Relaxed point defects in Zn3BeS4 (R3m)

Each is one defect in a periodic cell, named by the atoms that it adds and removes. Nearby atoms may have rearranged, and its site needn't be the most stable one. Unless it was free, the lattice is the bulk crystal's, which may come from another functional.

One S vacancy (Be7S27Zn21, charge +2), relaxed in r2SCAN:
55
Lattice="-9.3054 3.2235 0 -1.8611 9.6705 0 0 -4.298 -12.1981" pbc="T T T"
Zn -3.748 2.161 -12.194
Zn -9.283 5.394 -12.193
S -1.863 -3.234 -11.393
S -7.447 -0.003 -11.383
S -5.591 3.226 -11.385
S -7.426 6.454 -11.39
S -3.7 0.005 -11.341
S -9.309 3.232 -11.349
S -1.864 3.219 -11.346
Be -4.267 -0.323 -9.442
Be -8.752 2.898 -9.447
Be -1.853 3.867 -9.446
Be -7.441 0.001 -9.297
Be -5.524 3.24 -9.329
Be -7.454 6.391 -9.333
Be -3.761 6.481 -9.334
S -9.273 1.045 -8.655
S -5.611 1.068 -8.665
S -7.374 4.252 -8.664
S -3.713 4.387 -8.66
S -5.648 7.474 -8.66
S -9.29 7.565 -8.655
Zn -5.599 1.033 -6.319
Zn -9.258 1.08 -6.31
Zn -7.402 4.248 -6.317
Zn -3.691 4.343 -6.314
Zn -5.642 7.5 -6.312
Zn -9.338 7.552 -6.309
Zn -1.86 1.064 -5.728
S -1.87 -1.141 -5.501
S -7.423 2.138 -5.464
S -3.764 2.178 -5.502
S -9.246 5.384 -5.508
S -5.572 5.361 -5.494
S -1.857 5.392 -5.459
S -7.46 8.586 -5.47
Zn -5.578 5.369 -3.171
Zn -7.442 2.128 -3.136
Zn -3.739 2.165 -3.138
Zn -9.276 5.389 -3.144
Zn -1.857 5.364 -3.133
Zn -3.722 8.542 -3.138
Zn -7.459 8.612 -3.14
S -9.309 3.223 -2.358
S -5.569 9.671 -2.356
S -5.592 3.23 -2.329
S -1.851 3.212 -2.316
S -3.719 6.417 -2.296
S -7.425 6.457 -2.334
S -9.315 9.662 -2.291
Zn -9.307 3.228 -0.065
Zn -5.585 9.663 -0.051
Zn -5.582 3.236 -0.042
Zn -1.857 3.194 -0.007
Zn -7.444 6.433 -0.049

One S vacancy (Be7S27Zn21, charge -2), relaxed in r2SCAN:
55
Lattice="-9.3054 3.2235 0 -1.8611 9.6705 0 0 -4.298 -12.1981" pbc="T T T"
S -2.019 3.154 -11.489
S -1.89 -3.211 -11.413
S -7.468 -0.022 -11.412
S -9.338 3.235 -11.377
S -7.469 6.387 -11.402
S -3.74 -0.061 -11.284
S -5.647 3.234 -11.279
Be -1.932 3.192 -9.381
Be -7.461 -0.018 -9.326
Be -9.334 3.221 -9.292
Be -7.466 6.415 -9.309
Be -3.76 6.437 -9.318
Be -3.741 -0.045 -9.24
Be -5.628 3.238 -9.234
S -9.315 1.073 -8.706
S -1.877 1.081 -8.667
S -3.745 4.295 -8.671
S -9.331 7.503 -8.728
S -5.604 1.055 -8.633
S -7.476 4.308 -8.608
S -5.606 7.48 -8.64
Zn -9.317 1.081 -6.368
Zn -9.298 7.525 -6.375
Zn -5.586 1.068 -6.29
Zn -1.847 1.105 -6.323
Zn -3.75 4.347 -6.308
Zn -5.556 7.437 -6.287
Zn -7.355 4.354 -6.243
S -1.855 -1.045 -5.564
S -1.83 5.378 -5.563
S -7.448 2.168 -5.479
S -3.715 2.158 -5.477
S -9.284 5.397 -5.481
S -7.429 8.577 -5.489
S -5.527 5.375 -5.314
Zn -2.224 5.913 -3.203
Zn -3.441 8.036 -3.216
Zn -3.627 2.069 -3.113
Zn -7.405 2.241 -3.125
Zn -9.344 5.501 -3.132
Zn -7.403 8.59 -3.125
S -9.343 3.283 -2.373
S -1.908 3.467 -2.374
S -5.389 9.504 -2.387
S -9.297 9.7 -2.372
S -5.481 3.224 -2.313
Zn -5.035 5.648 -2.285
S -7.38 6.428 -2.315
Zn -3.999 6.293 -0.241
Zn -1.902 3.256 -0.067
Zn -5.588 9.608 -0.074
Zn -1.904 9.636 -0.067
Zn -9.383 9.677 -0.069
Zn -5.571 3.181 -0.011
Zn -7.469 6.469 -0.015

One S vacancy (Be7S27Zn21, charge +1, atomic moments summing to 0.4 μB), relaxed in r2SCAN:
55
Lattice="-9.3054 3.2235 0 -1.8611 9.6705 0 0 -4.298 -12.1981" pbc="T T T"
Zn -3.732 2.158 -12.188
Zn -9.283 5.383 -12.178
S -1.859 -3.23 -11.374
S -7.438 -0.002 -11.376
S -5.586 3.222 -11.373
S -7.426 6.451 -11.368
S -3.698 0.007 -11.316
S -9.313 3.226 -11.323
S -1.857 3.215 -11.322
Be -4.146 -0.251 -9.353
Be -8.863 2.961 -9.362
Be -1.854 3.729 -9.361
Be -7.435 0.007 -9.287
Be -5.535 3.231 -9.305
Be -7.452 6.401 -9.302
Be -3.751 6.474 -9.305
S -9.273 1.044 -8.635
S -5.617 1.072 -8.647
S -7.377 4.252 -8.637
S -3.72 4.374 -8.642
S -5.639 7.475 -8.637
S -9.289 7.565 -8.647
Zn -1.86 1.068 -6.528
Zn -9.302 1.081 -6.28
Zn -5.571 1.065 -6.291
Zn -7.449 4.279 -6.277
Zn -3.717 4.296 -6.285
Zn -9.32 7.518 -6.296
Zn -5.595 7.521 -6.28
S -1.865 -1.043 -5.523
S -7.43 2.137 -5.458
S -3.684 2.129 -5.523
S -9.335 5.351 -5.527
S -5.582 5.366 -5.468
S -1.861 5.376 -5.461
S -7.454 8.592 -5.467
Zn -3.705 2.144 -3.191
Zn -9.315 5.358 -3.196
Zn -3.729 8.589 -3.191
Zn -7.436 2.139 -3.134
Zn -5.582 5.373 -3.141
Zn -1.863 5.372 -3.137
Zn -7.458 8.599 -3.14
S -9.309 3.215 -2.333
S -5.565 3.218 -2.321
S -1.851 3.218 -2.314
S -7.457 6.44 -2.329
S -3.717 6.452 -2.299
S -9.312 9.665 -2.282
S -5.577 9.67 -2.335
Zn -9.303 3.222 -0.034
Zn -5.567 3.232 -0.02
Zn -1.86 3.201 -0.003
Zn -7.449 6.439 -0.031
Zn -5.582 9.665 -0.027

One S vacancy (Be7S27Zn21, charge -1, atomic moments summing to 0.6 μB), relaxed in r2SCAN:
55
Lattice="-9.3054 3.2235 0 -1.8611 9.6705 0 0 -4.298 -12.1981" pbc="T T T"
S -2.004 3.154 -11.475
S -1.89 -3.216 -11.409
S -7.475 -0.027 -11.404
S -9.328 3.234 -11.372
S -7.466 6.403 -11.395
S -3.743 -0.027 -11.348
S -5.619 3.217 -11.346
Be -1.928 3.194 -9.35
Be -7.466 -0.025 -9.312
Be -3.738 -0.016 -9.267
Be -9.317 3.221 -9.28
Be -5.6 3.221 -9.263
Be -7.462 6.424 -9.295
Be -3.753 6.444 -9.31
S -9.311 1.073 -8.688
S -5.601 1.059 -8.658
S -1.872 1.072 -8.662
S -3.744 4.3 -8.661
S -9.342 7.5 -8.691
S -7.445 4.307 -8.616
S -5.603 7.498 -8.649
Zn -9.307 1.087 -6.357
Zn -5.581 1.069 -6.317
Zn -1.85 1.08 -6.317
Zn -3.751 4.336 -6.305
Zn -9.319 7.526 -6.334
Zn -5.571 7.461 -6.296
Zn -7.348 4.351 -6.247
S -1.855 -1.074 -5.5
S -7.433 2.168 -5.478
S -3.714 2.15 -5.478
S -9.283 5.379 -5.48
S -1.859 5.396 -5.498
S -7.442 8.588 -5.481
S -5.514 5.397 -5.287
Zn -3.629 2.084 -3.128
Zn -7.396 2.252 -3.133
Zn -9.305 5.451 -3.142
Zn -2.208 5.777 -3.144
Zn -3.566 8.106 -3.15
Zn -7.464 8.592 -3.131
Zn -5.021 5.672 -2.6
S -9.366 3.229 -2.363
S -1.874 3.426 -2.365
S -5.453 9.527 -2.384
S -9.354 9.714 -2.356
S -5.469 3.27 -2.316
S -7.347 6.426 -2.312
Zn -3.931 6.331 -0.271
Zn -1.887 3.242 -0.05
Zn -5.598 9.629 -0.067
Zn -5.585 3.185 -0.01
Zn -7.477 6.453 -0.008
Zn -1.903 9.631 -0.048
Zn -9.37 9.681 -0.043

One S vacancy (Be7S27Zn21, charge -3, atomic moments summing to 0.5 μB), relaxed in r2SCAN:
55
Lattice="-9.3054 3.2235 0 -1.8611 9.6705 0 0 -4.298 -12.1981" pbc="T T T"
S -1.879 -3.206 -11.412
S -7.45 0.005 -11.384
S -9.327 3.227 -11.393
S -1.961 3.188 -11.436
S -7.451 6.408 -11.397
S -3.746 0.02 -11.322
S -5.638 3.23 -11.289
Be -1.901 3.211 -9.363
Be -7.45 -0.001 -9.306
Be -3.732 -0.021 -9.28
Be -9.326 3.225 -9.312
Be -5.624 3.237 -9.254
Be -7.456 6.422 -9.314
Be -3.753 6.446 -9.323
S -9.316 1.084 -8.691
S -1.869 1.085 -8.668
S -3.74 4.302 -8.674
S -9.304 7.517 -8.702
S -5.602 7.498 -8.651
S -5.602 1.07 -8.621
S -7.488 4.302 -8.622
Zn -9.293 7.526 -6.354
Zn -0.031 -2.141 -6.334
Zn -5.592 1.067 -6.268
Zn -1.868 1.069 -6.318
Zn -7.41 4.336 -6.26
Zn -3.766 4.336 -6.313
Zn -5.545 7.458 -6.285
S -1.844 5.367 -5.593
S -1.86 -1.054 -5.499
S -7.458 2.157 -5.463
S -3.722 2.155 -5.468
S -9.315 5.394 -5.472
S -7.427 8.578 -5.467
S -5.578 5.36 -5.403
Zn -2.436 5.833 -3.235
Zn -3.636 2.069 -3.091
Zn -7.448 2.158 -3.086
Zn -9.314 5.529 -3.101
Zn -7.418 8.592 -3.075
Zn -3.422 8.018 -2.975
Zn -4.917 5.544 -2.516
S -1.909 3.44 -2.362
S -5.393 9.513 -2.373
S -9.363 9.624 -2.367
S -5.53 3.132 -2.301
S -9.295 3.338 -2.339
S -7.319 6.408 -2.345
Zn -3.959 6.43 -0.456
Zn -1.926 3.27 -0.058
Zn -7.446 6.472 -0.056
Zn -5.584 9.605 -0.067
Zn -1.866 9.644 -0.05
Zn -9.368 9.688 -0.069
Zn -5.561 3.212 -0.012

One Zn vacancy (Be7S28Zn20, charge -2), relaxed in r2SCAN:
55
Lattice="-9.3054 3.2235 0 -1.8611 9.6705 0 0 -4.298 -12.1981" pbc="T T T"
Zn -7.443 2.069 -12.152
Zn -5.493 5.412 -12.152
Zn -1.862 -1.162 -12.146
Zn -5.669 -1.024 -12.149
Zn -3.639 2.19 -12.149
Zn -9.384 5.42 -12.147
S -1.755 -3.276 -11.391
S -7.544 -0.044 -11.392
S -3.724 -0.002 -11.388
S -9.302 3.234 -11.383
S -5.581 3.219 -11.379
S -1.86 3.339 -11.388
S -7.427 6.443 -11.39
Be -7.438 0.016 -9.373
Be -1.863 3.214 -9.37
Be -3.73 6.454 -9.374
Be -3.72 -0.004 -9.31
Be -9.307 3.216 -9.307
Be -5.568 3.224 -9.303
Be -7.453 6.464 -9.313
S -9.298 1.087 -8.667
S -5.562 1.084 -8.659
S -1.857 1.063 -8.663
S -7.439 4.309 -8.662
S -3.728 4.299 -8.658
S -9.294 7.521 -8.668
S -5.592 7.529 -8.658
Zn -9.31 1.084 -6.353
Zn -9.301 7.524 -6.358
Zn -5.579 1.078 -6.336
Zn -1.849 1.07 -6.341
Zn -7.45 4.292 -6.333
Zn -3.719 4.292 -6.345
Zn -5.595 7.519 -6.338
S -1.868 -1.077 -5.485
S -7.439 2.146 -5.481
S -3.714 2.144 -5.472
S -9.299 5.382 -5.483
S -5.58 5.367 -5.476
S -1.854 5.378 -5.482
S -7.446 8.601 -5.468
Zn -7.516 2.195 -3.127
Zn -3.713 2.152 -3.128
Zn -9.306 5.293 -3.126
Zn -5.588 5.374 -3.129
Zn -1.861 5.377 -3.134
Zn -7.446 8.605 -3.123
Zn -3.646 8.626 -3.129
S -9.305 3.227 -2.255
S -5.584 3.221 -2.314
S -1.848 3.227 -2.31
S -3.723 6.448 -2.31
S -7.451 6.451 -2.314
S -9.305 9.683 -2.31
S -5.566 9.667 -2.317

One Zn vacancy (Be7S28Zn20, charge -1, atomic moments summing to 0.7 μB), relaxed in r2SCAN:
55
Lattice="-9.3054 3.2235 0 -1.8611 9.6705 0 0 -4.298 -12.1981" pbc="T T T"
Zn -5.67 -1.004 -12.168
Zn -7.449 2.067 -12.179
Zn -3.662 2.18 -12.175
Zn -9.344 5.449 -12.197
Zn -5.522 5.377 -12.178
S -1.788 -3.284 -11.375
S -7.57 -0.049 -11.387
S -3.698 -0.024 -11.396
S -5.589 3.203 -11.375
S -9.305 3.259 -11.395
S -1.873 3.318 -11.373
S -7.419 6.467 -11.384
Be -7.434 0.014 -9.355
Be -3.71 0.002 -9.301
Be -9.309 3.226 -9.302
Be -5.571 3.22 -9.287
Be -1.859 3.235 -9.322
Be -3.713 6.443 -9.322
Be -7.445 6.457 -9.293
S -9.298 1.097 -8.663
S -5.557 1.077 -8.664
S -1.853 1.078 -8.663
S -7.44 4.304 -8.665
S -9.286 7.525 -8.659
S -5.578 7.53 -8.664
S -3.722 4.299 -8.649
Zn -9.308 1.083 -6.341
Zn -5.58 1.077 -6.333
Zn -1.855 1.075 -6.328
Zn -7.445 4.295 -6.33
Zn -3.724 4.3 -6.325
Zn -9.301 7.525 -6.34
Zn -5.589 7.523 -6.329
S -1.865 -1.075 -5.484
S -7.438 2.15 -5.482
S -3.721 2.151 -5.47
S -9.299 5.378 -5.487
S -5.581 5.373 -5.469
S -1.857 5.377 -5.48
S -7.442 8.6 -5.471
Zn -3.72 2.143 -3.135
Zn -7.521 2.207 -3.139
Zn -9.304 5.271 -3.145
Zn -5.591 5.377 -3.134
Zn -1.861 5.376 -3.146
Zn -7.449 8.601 -3.136
Zn -3.64 8.629 -3.138
S -5.59 3.22 -2.314
S -1.846 3.217 -2.329
S -7.466 6.445 -2.321
S -3.723 6.449 -2.313
S -9.309 9.688 -2.322
S -5.572 9.658 -2.316
S -9.312 3.218 -2.221
Zn -1.82 3.146 -0.003

One Be vacancy (Be6S28Zn21, charge -2), relaxed in r2SCAN:
55
Lattice="-9.3054 3.2235 0 -1.8611 9.6705 0 0 -4.298 -12.1981" pbc="T T T"
Zn -0.077 -4.252 -12.157
Zn -5.574 -1.07 -12.189
Zn -9.311 5.377 -12.196
Zn -1.856 -1.146 -12.149
Zn -5.514 5.412 -12.148
S -7.438 -0.002 -11.383
S -3.717 0.013 -11.38
S -9.29 3.234 -11.385
S -5.588 3.22 -11.378
S -1.861 3.224 -11.383
S -7.447 6.452 -11.384
S -1.862 -3.215 -11.312
Be -3.781 -0.033 -9.256
Be -7.448 0.075 -9.259
Be -1.939 3.147 -9.255
Be -9.202 3.205 -9.26
Be -5.52 3.189 -9.256
Be -7.471 6.554 -9.256
S -1.819 1.019 -8.677
S -5.583 1.074 -8.661
S -7.405 4.373 -8.68
S -9.376 7.527 -8.676
S -9.103 1.202 -8.648
S -3.719 4.059 -8.639
S -5.779 7.643 -8.647
Zn -9.274 1.101 -6.406
Zn -1.857 1.062 -6.374
Zn -7.423 4.31 -6.376
Zn -3.72 4.261 -6.396
Zn -9.318 7.53 -6.373
Zn -5.612 7.542 -6.404
Zn -5.581 1.076 -6.34
S -1.859 -1.084 -5.504
S -7.422 2.179 -5.456
S -9.297 5.372 -5.499
S -5.562 5.383 -5.501
S -1.871 5.388 -5.507
S -7.47 8.6 -5.456
S -3.708 2.12 -5.447
Zn -7.442 2.163 -3.153
Zn -9.321 5.361 -3.178
Zn -5.576 5.374 -3.192
Zn -1.865 5.373 -3.195
Zn -7.459 8.593 -3.154
Zn -3.731 8.607 -3.19
Zn -3.702 2.134 -3.141
S -9.308 3.221 -2.319
S -5.571 3.231 -2.323
S -1.849 3.24 -2.314
S -7.447 6.431 -2.336
S -3.719 6.455 -2.333
S -9.316 9.676 -2.325
S -5.591 9.656 -2.308
Zn -7.444 6.441 -0.001
Zn -3.722 6.455 0

One Be vacancy (Be6S28Zn21, charge -1, atomic moments summing to 0.7 μB), relaxed in r2SCAN:
55
Lattice="-9.3054 3.2235 0 -1.8611 9.6705 0 0 -4.298 -12.1981" pbc="T T T"
Zn -1.895 5.39 -12.151
Zn -1.845 -1.108 -12.135
Zn -5.545 5.386 -12.138
S -7.428 0.002 -11.382
S -3.721 0.007 -11.377
S -9.283 3.241 -11.383
S -5.588 3.212 -11.381
S -1.859 3.208 -11.387
S -7.446 6.456 -11.383
S -1.849 -3.226 -11.315
Be -3.778 -0.015 -9.263
Be -7.437 0.065 -9.267
Be -1.913 3.144 -9.27
Be -9.209 3.224 -9.267
Be -5.554 3.197 -9.273
Be -7.489 6.551 -9.264
S -1.827 1.025 -8.676
S -5.572 1.087 -8.652
S -9.099 1.208 -8.654
S -3.725 4.037 -8.651
S -7.417 4.369 -8.675
S -9.377 7.533 -8.672
S -5.791 7.641 -8.653
Zn -9.291 1.092 -6.39
Zn -1.855 1.068 -6.368
Zn -7.438 4.314 -6.367
Zn -3.723 4.278 -6.385
Zn -9.311 7.533 -6.364
Zn -5.607 7.531 -6.396
Zn -5.58 1.077 -6.329
S -1.868 -1.081 -5.51
S -3.709 2.131 -5.458
S -7.434 2.176 -5.468
S -9.303 5.378 -5.494
S -5.569 5.378 -5.506
S -1.87 5.383 -5.507
S -7.456 8.601 -5.456
Zn -7.451 2.163 -3.156
Zn -9.314 5.368 -3.174
Zn -5.577 5.374 -3.191
Zn -1.864 5.365 -3.188
Zn -3.728 8.601 -3.191
Zn -3.705 2.137 -3.144
Zn -7.449 8.601 -3.145
S -9.317 3.228 -2.303
S -5.576 3.228 -2.334
S -1.847 3.223 -2.29
S -7.442 6.438 -2.334
S -3.717 6.451 -2.336
S -9.316 9.675 -2.332
S -5.574 9.663 -2.29
Zn -5.573 3.225 -0.01
Zn -7.444 6.441 -0.009
Zn -3.722 6.447 -0.009
Zn -9.303 9.677 -0.011

One interstitial S atom (Be7S29Zn21, charge -2), loosely relaxed in r2SCAN:
57
Lattice="-9.3054 3.2235 0 -1.8611 9.6705 0 0 -4.298 -12.1981" pbc="T T T"
Zn -9.313 -0.971 -12.181
Zn -5.506 -1.122 -12.122
Zn -9.393 5.336 -12.145
S -1.948 -3.204 -11.406
S -7.354 -0.015 -11.386
S -3.674 0.086 -11.4
S -9.279 3.153 -11.391
S -5.587 3.224 -11.361
S -1.901 3.339 -11.4
S -7.505 6.362 -11.38
Be -7.047 -0.093 -9.254
Be -3.281 0.379 -9.289
Be -9.246 2.654 -9.28
Be -1.989 3.645 -9.263
Be -4.252 6.659 -9.291
Be -5.582 3.223 -9.244
Be -7.731 6.115 -9.244
S -1.885 -1.062 -8.803
S -5.307 1.09 -8.667
S -7.577 4.052 -8.657
S -3.872 4.533 -8.68
S -9.295 7.522 -8.701
S -8.693 0.793 -8.564
S -1.917 1.774 -8.598
S -6.135 7.092 -8.573
Zn -9.247 1.062 -6.379
Zn -5.556 1.087 -6.363
Zn -1.868 1.14 -6.42
Zn -7.448 4.256 -6.355
Zn -3.749 4.322 -6.379
Zn -9.302 7.523 -6.389
Zn -5.625 7.476 -6.391
S -1.858 -1.061 -5.543
S -3.726 2.182 -5.457
S -9.283 5.378 -5.488
S -1.865 5.352 -5.483
S -7.455 8.611 -5.478
S -7.407 2.138 -5.41
S -5.601 5.339 -5.431
Zn -3.719 2.15 -3.169
Zn -9.287 5.388 -3.192
Zn -1.87 5.361 -3.188
Zn -7.47 8.598 -3.177
Zn -3.709 8.614 -3.244
Zn -7.437 2.147 -3.11
Zn -5.568 5.336 -3.137
S -3.716 6.476 -2.352
S -5.586 9.658 -2.353
S -5.561 3.199 -2.261
S -1.85 3.219 -2.339
S -9.308 3.257 -2.321
S -7.422 6.444 -2.328
S -9.332 9.651 -2.29
Zn -1.868 3.233 -0.005
Zn -7.416 6.424 -0.008
Zn -3.725 6.508 -0.033
Zn -5.626 9.646 -0.027

One interstitial S atom (Be7S29Zn21, charge -1, atomic moments summing to 0.7 μB), loosely relaxed in r2SCAN:
57
Lattice="-9.3054 3.2235 0 -1.8611 9.6705 0 0 -4.298 -12.1981" pbc="T T T"
Zn -7.452 2.165 -12.194
Zn -9.363 5.351 -12.187
Zn -5.561 -1.07 -12.142
S -1.93 -3.211 -11.416
S -7.404 0.022 -11.379
S -3.717 0.125 -11.438
S -9.331 3.189 -11.361
S -5.603 3.252 -11.362
S -1.875 3.317 -11.413
S -7.49 6.414 -11.392
Be -3.43 0.431 -9.353
Be -7.183 0.001 -9.27
Be -9.4 2.866 -9.264
Be -5.584 3.228 -9.257
Be -1.869 3.524 -9.301
Be -7.696 6.211 -9.307
Be -4.066 6.458 -9.322
S -2.231 -1.125 -8.794
S -5.391 1.123 -8.664
S -7.562 4.119 -8.656
S -3.746 4.384 -8.674
S -9.26 7.576 -8.692
S -8.89 0.902 -8.603
S -1.811 1.593 -8.635
S -5.948 6.808 -8.45
Zn -9.236 1.06 -6.359
Zn -1.855 1.132 -6.379
Zn -3.719 4.304 -6.352
Zn -9.294 7.526 -6.373
Zn -5.537 1.086 -6.343
Zn -7.429 4.256 -6.338
Zn -5.579 7.441 -6.255
S -1.827 -1.058 -5.534
S -3.706 2.166 -5.455
S -9.266 5.383 -5.494
S -1.847 5.358 -5.487
S -7.428 8.598 -5.499
S -7.396 2.129 -5.432
S -5.572 5.292 -5.385
Zn -3.708 2.154 -3.157
Zn -9.278 5.397 -3.189
Zn -1.859 5.371 -3.185
Zn -7.446 8.601 -3.187
Zn -3.681 8.629 -3.233
Zn -7.427 2.145 -3.127
Zn -5.571 5.337 -3.095
S -3.707 6.49 -2.366
S -5.566 9.661 -2.36
S -5.561 3.195 -2.262
S -1.841 3.228 -2.335
S -9.284 3.261 -2.326
S -7.427 6.462 -2.315
S -9.308 9.653 -2.312
Zn -3.74 6.552 -0.064
Zn -1.901 3.247 -0.006
Zn -9.315 3.308 -0.004
Zn -5.627 9.664 -0.044

One interstitial Zn atom (Be7S28Zn22, charge +2), relaxed in r2SCAN:
57
Lattice="-9.3054 3.2235 0 -1.8611 9.6705 0 0 -4.298 -12.1981" pbc="T T T"
Zn -7.444 2.148 -12.077
S -1.856 -3.225 -11.396
S -7.44 -0.013 -11.408
S -3.724 0.002 -11.401
S -9.319 3.229 -11.411
S -5.572 3.233 -11.405
S -1.862 3.221 -11.392
S -7.441 6.441 -11.392
Be -7.456 0.003 -9.32
Be -3.718 0.005 -9.325
Be -9.308 3.211 -9.323
Be -5.577 3.218 -9.32
Be -1.865 3.225 -9.319
Be -7.443 6.447 -9.315
Be -3.711 6.454 -9.318
S -9.301 1.079 -8.695
S -5.58 1.07 -8.706
S -1.851 1.079 -8.707
S -7.441 4.295 -8.72
S -3.723 4.303 -8.702
S -9.304 7.528 -8.713
S -5.578 7.527 -8.715
Zn -7.451 4.18 -6.454
Zn -5.467 7.572 -6.451
Zn -1.955 1.028 -6.434
Zn -9.31 1.075 -6.395
Zn -5.577 1.189 -6.432
Zn -3.614 4.228 -6.43
Zn -9.393 7.595 -6.448
S -1.827 -1.048 -5.497
S -7.444 2.117 -5.498
S -3.718 2.143 -5.487
S -9.311 5.376 -5.498
S -5.563 5.358 -5.494
S -1.884 5.392 -5.497
S -7.429 8.608 -5.488
Zn -7.426 6.445 -4.682
Zn -7.456 2.148 -3.183
Zn -3.716 2.145 -3.162
Zn -1.859 5.38 -3.182
Zn -3.723 8.592 -3.181
Zn -9.429 5.303 -3.062
Zn -5.45 5.285 -3.056
Zn -7.438 8.736 -3.053
S -7.435 6.441 -2.356
S -9.306 3.187 -2.321
S -5.59 3.168 -2.324
S -1.89 3.254 -2.324
S -3.688 6.469 -2.319
S -9.336 9.687 -2.321
S -5.536 9.686 -2.321
Zn -5.571 3.21 -0.003
Zn -1.876 3.211 -0.004
Zn -3.717 6.446 -0.001
Zn -9.308 9.681 -0.002
Zn -5.583 9.682 -0.002
Zn -1.869 9.662 -0.002

One interstitial Zn atom (Be7S28Zn22, charge +1, atomic moments summing to 0.6 μB), relaxed in r2SCAN:
57
Lattice="-9.3054 3.2235 0 -1.8611 9.6705 0 0 -4.298 -12.1981" pbc="T T T"
Zn -7.43 2.146 -12.019
S -1.848 -3.221 -11.404
S -7.438 -0.031 -11.364
S -3.722 -0.002 -11.416
S -9.32 3.235 -11.372
S -1.855 3.221 -11.405
S -5.548 3.25 -11.372
S -7.436 6.443 -11.397
Be -7.449 -0.008 -9.293
Be -3.727 0.005 -9.337
Be -9.323 3.22 -9.3
Be -5.561 3.23 -9.306
Be -1.861 3.218 -9.325
Be -7.442 6.441 -9.315
Be -3.705 6.448 -9.322
S -9.302 1.078 -8.684
S -5.581 1.088 -8.717
S -1.88 1.07 -8.718
S -7.44 4.3 -8.707
S -3.696 4.303 -8.709
S -9.299 7.512 -8.696
S -5.576 7.522 -8.724
Zn -1.989 0.996 -6.437
Zn -9.306 1.083 -6.377
Zn -5.577 1.19 -6.431
Zn -7.455 4.226 -6.424
Zn -3.611 4.267 -6.425
Zn -9.365 7.544 -6.413
Zn -5.515 7.542 -6.444
S -9.398 5.311 -5.561
S -7.423 8.669 -5.557
S -1.855 -1.09 -5.503
S -7.447 2.144 -5.501
S -3.727 2.168 -5.504
S -5.521 5.335 -5.538
S -1.847 5.395 -5.494
Zn -7.463 6.435 -4.653
Zn -7.449 2.146 -3.184
Zn -3.717 2.154 -3.186
Zn -1.856 5.377 -3.179
Zn -3.727 8.6 -3.185
Zn -9.354 5.342 -3.111
Zn -5.53 5.346 -3.093
Zn -7.433 8.645 -3.108
S -9.303 3.206 -2.335
S -5.587 3.201 -2.336
S -1.869 3.238 -2.336
S -3.701 6.464 -2.332
S -9.309 9.673 -2.331
S -5.56 9.686 -2.336
S -7.437 6.444 -2.157
Zn -9.302 3.22 -0.014
Zn -5.578 3.216 -0.013
Zn -1.858 3.218 -0.014
Zn -3.719 6.449 -0.01
Zn -9.298 9.672 -0.009
Zn -5.579 9.682 -0.013

One interstitial Be atom (Be8S28Zn21, charge +2), relaxed in r2SCAN:
57
Lattice="-9.3054 3.2235 0 -1.8611 9.6705 0 0 -4.298 -12.1981" pbc="T T T"
S -1.864 -3.22 -11.396
S -7.441 0.002 -11.371
S -3.713 0.002 -11.387
S -9.306 3.221 -11.387
S -5.581 3.227 -11.394
S -1.864 3.231 -11.377
S -7.44 6.449 -11.371
Be -7.074 -0.16 -9.39
Be -1.905 3.632 -9.395
Be -7.755 6.22 -9.385
Be -3.717 0.029 -9.329
Be -9.288 3.206 -9.326
Be -5.585 3.229 -9.337
Be -3.753 6.438 -9.335
S -5.53 1.084 -8.662
S -7.466 4.261 -8.658
S -3.749 4.349 -8.659
S -1.84 0.907 -8.586
S -9.455 1.148 -8.591
S -9.302 7.526 -8.643
S -5.454 7.616 -8.598
Be -1.86 -1.075 -7.796
Zn -5.576 1.074 -6.321
Zn -7.449 4.289 -6.318
Zn -3.723 4.31 -6.318
Zn -9.306 7.526 -6.272
Zn -9.207 1.019 -6.227
Zn -1.862 1.188 -6.221
Zn -5.691 7.46 -6.233
S -1.865 -1.076 -5.589
S -7.414 2.16 -5.468
S -3.746 2.172 -5.474
S -5.586 5.342 -5.469
S -1.865 5.345 -5.462
S -9.272 5.385 -5.469
S -7.466 8.619 -5.461
Zn -7.433 2.143 -3.139
Zn -3.723 2.164 -3.146
Zn -9.303 5.379 -3.141
Zn -5.594 5.362 -3.138
Zn -1.856 5.364 -3.134
Zn -7.467 8.588 -3.13
Zn -3.725 8.593 -3.058
S -9.298 3.226 -2.341
S -5.583 3.221 -2.314
S -1.856 3.217 -2.328
S -7.442 6.443 -2.318
S -3.722 6.441 -2.334
S -9.315 9.674 -2.313
S -5.591 9.677 -2.345
Zn -0.006 0.007 -0.034
Zn -5.573 3.233 -0.021
Zn -1.86 3.222 -0.027
Zn -3.732 6.443 -0.018
Zn -7.441 6.455 -0.015
Zn -9.303 9.666 -0.017
Zn -5.585 9.666 -0.025
